Relaxed structures: Fr2LiYAt6

In Fr2LiYAt6, one At atom in 18 was replaced by Br or Te. All runs used one cell of 30 atoms, in which the atoms and the lattice relaxed.

Fr2LiYAt6 (I4/mmm), relaxed in r2SCAN (doubtful: the k-mesh, or the interpolation on it, may be too coarse):
{"group": "I4/mmm", "cell": {"a": 8.8, "c": 12.337}, "sites": [["At", "4e", 0, 0, 0.2478], ["At", "8h", 0.2497, 0.2497, 0], ["Fr", "4d", 0, 0.5, 0.25], ["Li", "2a", 0, 0, 0], ["Y", "2b", 0, 0, 0.5]]}

Fr2LiYAt6 (I4/mmm), relaxed in PBEsol (doubtful: the k-mesh, or the interpolation on it, may be too coarse):
{"group": "I4/mmm", "cell": {"a": 8.628, "c": 12.073}, "sites": [["At", "4e", 0, 0, 0.2459], ["At", "8h", 0.2479, 0.2479, 0], ["Fr", "4d", 0, 0.5, 0.25], ["Li", "2a", 0, 0, 0], ["Y", "2b", 0, 0, 0.5]]}

Fr2LiYAt6 (I4/mmm), relaxed in r2SCAN+D3(BJ) (doubtful: the k-mesh, or the interpolation on it, may be too coarse):
{"group": "I4/mmm", "cell": {"a": 8.711, "c": 12.224}, "sites": [["At", "4e", 0, 0, 0.2469], ["At", "8h", 0.2484, 0.2484, 0], ["Fr", "4d", 0, 0.5, 0.25], ["Li", "2a", 0, 0, 0], ["Y", "2b", 0, 0, 0.5]]}

Br substituting for At in Fr2LiYAt6 (I4/mmm), 1 in 18, relaxed in r2SCAN (doubtful: the k-mesh, or the interpolation on it, may be too coarse):
{"group": "Fmm2", "cell": {"a": 12.424, "b": 36.936, "c": 12.348}, "sites": [["At", "4a", 0, 0, 0.4082], ["At", "8c", 0, 0.0813, 0.6725], ["At", "8c", 0, 0.084, 0.1543], ["At", "8c", 0, 0.1644, 0.415], ["At", "8c", 0, 0.1679, 0.9177], ["At", "8c", 0, 0.2497, 0.1646], ["At", "8d", 0.2476, 0, 0.6603], ["At", "16e", 0.2497, 0.1662, 0.1653], ["Br", "4a", 0, 0, 0.9287], ["Fr", "8b", 0.25, 0.25, 0.4149], ["Fr", "16e", 0.2465, 0.0822, 0.4137], ["Li", "4a", 0, 0, 0.7224], ["Li", "8c", 0, 0.1667, 0.1667], ["Y", "4a", 0, 0, 0.158], ["Y", "8c", 0, 0.1659, 0.6675]]}

Br substituting for At in Fr2LiYAt6 (I4/mmm), 1 in 18, relaxed in PBEsol (doubtful: the k-mesh, or the interpolation on it, may be too coarse):
{"group": "Fmm2", "cell": {"a": 12.178, "b": 36.154, "c": 12.101}, "sites": [["At", "4a", 0, 0, 0.4118], ["At", "8c", 0, 0.0808, 0.6715], ["At", "8c", 0, 0.0847, 0.1554], ["At", "8c", 0, 0.1644, 0.4134], ["At", "8c", 0, 0.1679, 0.9194], ["At", "8c", 0, 0.249, 0.1645], ["At", "8d", 0.2458, 0, 0.6608], ["At", "16e", 0.2479, 0.1663, 0.1652], ["Br", "4a", 0, 0, 0.928], ["Fr", "8b", 0.25, 0.25, 0.4148], ["Fr", "16e", 0.2467, 0.0823, 0.4137], ["Li", "4a", 0, 0, 0.718], ["Li", "8c", 0, 0.1667, 0.1668], ["Y", "4a", 0, 0, 0.1585], ["Y", "8c", 0, 0.166, 0.6675]]}

Br substituting for At in Fr2LiYAt6 (I4/mmm), 1 in 18, relaxed in r2SCAN+D3(BJ) (doubtful: the k-mesh, or the interpolation on it, may be too coarse):
{"group": "Fmm2", "cell": {"a": 12.303, "b": 36.59, "c": 12.215}, "sites": [["At", "4a", 0, 0, 0.4106], ["At", "8c", 0, 0.081, 0.6721], ["At", "8c", 0, 0.0843, 0.1549], ["At", "8c", 0, 0.1645, 0.4135], ["At", "8c", 0, 0.1679, 0.9189], ["At", "8c", 0, 0.2493, 0.1648], ["At", "8d", 0.2463, 0, 0.6608], ["At", "16e", 0.2485, 0.1662, 0.1653], ["Br", "4a", 0, 0, 0.9273], ["Fr", "8b", 0.25, 0.25, 0.4151], ["Fr", "16e", 0.2472, 0.0822, 0.4139], ["Li", "4a", 0, 0, 0.7195], ["Li", "8c", 0, 0.1667, 0.1664], ["Y", "4a", 0, 0, 0.1583], ["Y", "8c", 0, 0.1659, 0.6673]]}

Br substituting for At in Fr2LiYAt6 (I4/mmm), 1 in 18, relaxed in CAM-B3LYP:
{"group": "Fmm2", "cell": {"a": 12.56, "b": 37.483, "c": 12.486}, "sites": [["At", "4a", 0, 0, 0.4035], ["At", "8c", 0, 0.082, 0.6751], ["At", "8c", 0, 0.0833, 0.1514], ["At", "8c", 0, 0.1638, 0.4169], ["At", "8c", 0, 0.1685, 0.9166], ["At", "8c", 0, 0.2495, 0.6641], ["At", "8d", 0.2492, 0, 0.6585], ["At", "16e", 0.2486, 0.1661, 0.6657], ["Br", "4a", 0, 0, 0.9286], ["Fr", "8b", 0.25, 0.25, 0.415], ["Fr", "16e", 0.2451, 0.0821, 0.4136], ["Li", "4a", 0, 0, 0.7287], ["Li", "8c", 0, 0.1666, 0.1668], ["Y", "4a", 0, 0, 0.1565], ["Y", "8c", 0, 0.1659, 0.6682]]}

Br substituting for At in Fr2LiYAt6 (I4/mmm), 1 in 18, relaxed in HSE06 (doubtful):
{"group": "Fmm2", "cell": {"a": 12.394, "b": 37.03, "c": 12.333}, "sites": [["At", "4a", 0, 0, 0.407], ["At", "8c", 0, 0.0817, 0.6726], ["At", "8c", 0, 0.0838, 0.1543], ["At", "8c", 0, 0.1644, 0.4153], ["At", "8c", 0, 0.168, 0.9176], ["At", "8c", 0, 0.25, 0.1643], ["At", "8d", 0.2475, 0, 0.6602], ["At", "16e", 0.2497, 0.1662, 0.1655], ["Br", "4a", 0, 0, 0.9288], ["Fr", "8b", 0.25, 0.25, 0.4149], ["Fr", "16e", 0.2462, 0.0823, 0.4137], ["Li", "4a", 0, 0, 0.7231], ["Li", "8c", 0, 0.1667, 0.1667], ["Y", "4a", 0, 0, 0.1574], ["Y", "8c", 0, 0.166, 0.6676]]}

Te substituting for At in Fr2LiYAt6 (I4/mmm), 1 in 18, spin-polarized, relaxed in r2SCAN (doubtful: the k-mesh, or the interpolation on it, may be too coarse):
{"group": "Fmm2", "cell": {"a": 12.42, "b": 37.223, "c": 12.32}, "sites": [["At", "4a", 0, 0, 0.4172], ["At", "8c", 0, 0.0831, 0.666], ["At", "8c", 0, 0.084, 0.1681], ["At", "8c", 0, 0.1668, 0.9187], ["At", "8c", 0, 0.1668, 0.4146], ["At", "8c", 0, 0.2496, 0.1667], ["At", "8d", 0.2487, 0, 0.6589], ["At", "16e", 0.2495, 0.1669, 0.1663], ["Fr", "8b", 0.25, 0.25, 0.4164], ["Fr", "16e", 0.2488, 0.0836, 0.9151], ["Li", "4a", 0, 0, 0.6897], ["Li", "8c", 0, 0.1665, 0.1665], ["Te", "4a", 0, 0, 0.9187], ["Y", "4a", 0, 0, 0.1642], ["Y", "8c", 0, 0.1667, 0.6666]]}

Te substituting for At in Fr2LiYAt6 (I4/mmm), 1 in 18, spin-polarized, relaxed in r2SCAN+D3(BJ) (doubtful: the k-mesh, or the interpolation on it, may be too coarse):
{"group": "Fmm2", "cell": {"a": 12.298, "b": 36.864, "c": 12.188}, "sites": [["At", "4a", 0, 0, 0.4189], ["At", "8c", 0, 0.0828, 0.6661], ["At", "8c", 0, 0.0843, 0.1681], ["At", "8c", 0, 0.1668, 0.4132], ["At", "8c", 0, 0.1668, 0.92], ["At", "8c", 0, 0.2492, 0.1667], ["At", "8d", 0.2475, 0, 0.6605], ["At", "16e", 0.2483, 0.1669, 0.1663], ["Fr", "8b", 0.25, 0.25, 0.4165], ["Fr", "16e", 0.2491, 0.0837, 0.9155], ["Li", "4a", 0, 0, 0.6858], ["Li", "8c", 0, 0.1665, 0.1664], ["Te", "4a", 0, 0, 0.9163], ["Y", "4a", 0, 0, 0.1633], ["Y", "8c", 0, 0.1667, 0.6667]]}

Te substituting for At in Fr2LiYAt6 (I4/mmm), 1 in 18, spin-polarized, relaxed in CAM-B3LYP:
{"group": "Fmm2", "cell": {"a": 12.596, "b": 37.73, "c": 12.507}, "sites": [["At", "4a", 0, 0, 0.4147], ["At", "8c", 0, 0.0831, 0.1591], ["At", "8c", 0, 0.0837, 0.6693], ["At", "8c", 0, 0.1661, 0.4167], ["At", "8c", 0, 0.1671, 0.917], ["At", "8c", 0, 0.2496, 0.6668], ["At", "8d", 0.2483, 0, 0.1615], ["At", "16e", 0.2484, 0.1667, 0.6664], ["Fr", "8b", 0.25, 0.25, 0.4166], ["Fr", "16e", 0.247, 0.0837, 0.4149], ["Li", "4a", 0, 0, 0.6939], ["Li", "8c", 0, 0.1664, 0.1661], ["Te", "4a", 0, 0, 0.9187], ["Y", "4a", 0, 0, 0.1664], ["Y", "8c", 0, 0.1666, 0.6674]]}

Te substituting for At in Fr2LiYAt6 (I4/mmm), 1 in 18, spin-polarized, relaxed in HSE06 (doubtful):
{"group": "Fmm2", "cell": {"a": 12.548, "b": 36.982, "c": 12.294}, "sites": [["At", "4a", 0, 0, 0.4192], ["At", "8c", 0, 0.0821, 0.6815], ["At", "8c", 0, 0.0832, 0.142], ["At", "8c", 0, 0.1624, 0.4139], ["At", "8c", 0, 0.1697, 0.9182], ["At", "8c", 0, 0.2499, 0.1626], ["At", "8d", 0.249, 0, 0.1728], ["At", "16e", 0.2483, 0.166, 0.6656], ["Fr", "8b", 0.25, 0.25, 0.4145], ["Fr", "16e", 0.2436, 0.0808, 0.4166], ["Li", "4a", 0, 0, 0.6917], ["Li", "8c", 0, 0.167, 0.165], ["Te", "4a", 0, 0, 0.9198], ["Y", "4a", 0, 0, 0.1644], ["Y", "8c", 0, 0.1661, 0.6676]]}
